Relaxed structures: CdS0.25Te0.75/Cd0.4375Mg0.5625Te on Cd0.9375Mg0.0625Te(001)

Each layer is strained to the substrate's lattice, and an alloy is one quasirandom cell.

Bulk CdS0.25Te0.75, strained in its (001) plane (16 Cd, 4 S and 12 Te atoms), relaxed in r2SCAN+rVV10:
32
Lattice="9.2249 0 0 0 9.2249 0 0 0 12.2052" pbc="T T T"
Cd 0.016 4.434 0.623
Cd 4.592 4.423 0.677
Cd 0.154 0.173 0.756
Cd 4.449 0.184 0.801
S 2.277 0.095 2.233
Te 6.938 0.087 2.203
Te 6.941 4.531 2.236
Te 2.279 4.549 2.274
Cd 2.286 7.099 3.587
Cd 6.93 6.936 3.71
Cd 2.152 2.158 3.798
Cd 7.09 2.291 3.937
S 0.041 2.28 5.299
Te 4.588 2.282 5.262
Te 0.031 6.942 5.306
Te 4.577 6.943 5.274
Cd 0.015 4.441 6.736
Cd -0.001 0.167 6.774
Cd 4.619 0.02 6.908
Cd 4.602 4.591 6.862
Te 2.274 0.087 8.444
Te 2.274 4.519 8.436
Te 6.951 4.524 8.446
Te 6.955 0.085 8.455
Cd 2.293 6.912 9.888
Cd 6.931 6.927 9.94
Cd 2.313 2.305 10.193
Cd 6.911 2.287 10.228
S 0.025 2.268 11.461
S 4.584 2.269 11.482
Te 0.025 6.947 11.525
Te 4.586 6.945 11.528

Bulk Cd0.4375Mg0.5625Te, strained in its (001) plane (7 Cd, 9 Mg and 16 Te atoms), relaxed in r2SCAN+rVV10:
32
Lattice="9.2249 0 0 0 9.2249 0 0 0 12.8714" pbc="T T T"
Mg 4.613 4.614 0.801
Cd 9.213 4.619 0.83
Mg 4.613 9.223 0.798
Cd 9.214 9.222 0.832
Te 2.335 4.639 2.415
Te 6.881 4.614 2.443
Te 2.335 9.201 2.419
Te 6.881 9.224 2.445
Cd 2.322 2.309 4.032
Mg 6.919 2.306 4.02
Mg 2.309 6.919 4.029
Mg 6.915 6.918 4.029
Te 9.203 2.331 5.628
Te 0 6.884 5.6
Te 4.611 6.913 5.627
Te 4.65 2.308 5.658
Mg 4.615 4.616 7.233
Mg 9.223 4.615 7.241
Mg 4.613 9.215 7.215
Cd 9.214 9.213 7.226
Te 2.31 4.614 8.806
Te 6.918 4.649 8.824
Te 2.33 9.223 8.82
Te 6.886 9.196 8.845
Cd 6.909 2.316 10.437
Cd 2.315 2.31 10.452
Cd 2.324 6.915 10.463
Mg 6.916 6.917 10.46
Te 4.614 2.308 12.105
Te 9.22 2.307 12.07
Te 4.646 6.917 12.09
Te 9.206 6.921 12.051

A superlattice of the two layers (34 Cd, 14 Mg, 6 S and 42 Te atoms), relaxed in r2SCAN:
96
Lattice="9.2249 0 0 0 9.2249 0 0 0 37.6374" pbc="T T T"
Cd 0.013 4.628 0.565
Cd 4.593 4.589 0.67
Cd 0.165 9.216 0.725
Cd 4.435 0.028 0.819
Te 6.951 0.017 2.203
Te 6.956 4.593 2.226
S 2.261 0.028 2.25
Te 2.261 4.599 2.256
Cd 2.144 2.165 3.749
Cd 2.274 7.081 3.672
Cd 6.934 6.93 3.801
Cd 7.096 2.29 3.862
Te 4.591 2.283 5.222
S 0.033 2.279 5.276
Te 4.573 6.941 5.34
Te 0.029 6.935 5.389
Cd 9.218 0.193 6.803
Cd 0.009 4.408 6.769
Cd 4.615 0.055 6.926
Cd 4.601 4.559 6.883
Te 2.273 0.095 8.476
Te 6.948 0.091 8.49
Te 2.273 4.516 8.468
Te 6.945 4.518 8.481
Cd 2.288 6.915 9.926
Cd 6.926 6.925 9.98
Cd 2.308 2.309 10.232
Cd 6.907 2.288 10.271
S 0.022 2.274 11.513
S 4.582 2.274 11.527
Te 0.021 6.943 11.578
Te 4.582 6.942 11.577
Cd 0.015 4.43 12.902
Cd 4.591 4.419 12.943
Cd 0.145 0.179 13.015
Cd 4.451 0.19 13.053
S 2.279 0.116 14.49
Te 6.93 0.108 14.474
Te 6.934 4.511 14.52
Te 2.284 4.537 14.551
Cd 2.296 7.114 15.823
Cd 6.91 6.94 15.953
Cd 2.167 2.154 16.105
Cd 7.072 2.284 16.258
Te 0.031 6.953 17.518
Te 4.567 6.958 17.539
S 0.045 2.27 17.607
Te 4.577 2.267 17.637
Cd 0.045 4.48 18.98
Cd 0.002 0.126 19.062
Mg 4.587 4.631 19.085
Mg 4.617 9.204 19.18
Te 6.927 4.599 20.619
Te 6.928 0.012 20.721
Te 2.312 4.627 20.678
Te 2.303 9.211 20.717
Mg 6.948 6.89 22.235
Cd 2.324 2.317 22.317
Mg 6.92 2.334 22.257
Mg 2.282 6.909 22.284
Te 4.627 6.91 23.819
Te 4.669 2.315 23.907
Te 9.188 2.343 23.884
Te 9.215 6.875 23.858
Mg 4.626 9.202 25.428
Mg 4.626 4.636 25.45
Mg 9.221 4.616 25.491
Cd 9.215 9.217 25.467
Te 2.323 4.614 27.022
Te 6.912 4.646 27.049
Te 2.347 9.222 27.044
Te 6.878 9.192 27.072
Cd 2.324 2.315 28.681
Cd 6.902 2.314 28.663
Cd 2.327 6.909 28.687
Mg 6.907 6.911 28.669
Te 4.62 2.319 30.344
Te 9.218 2.315 30.294
Te 4.657 6.906 30.309
Te 9.192 6.908 30.256
Mg 4.646 4.623 31.913
Cd 9.187 4.626 31.939
Mg 4.628 9.215 31.868
Cd 9.207 9.209 31.903
Te 2.343 4.656 33.481
Te 2.346 9.181 33.46
Te 6.874 9.218 33.522
Te 6.878 4.621 33.602
Cd 2.326 2.302 35.045
Mg 6.912 2.269 35.129
Mg 2.337 6.924 35.095
Mg 6.886 6.959 35.158
Te 0.029 6.969 36.637
Te 0.012 2.264 36.665
Te 4.609 2.263 36.715
Te 4.578 6.963 36.752
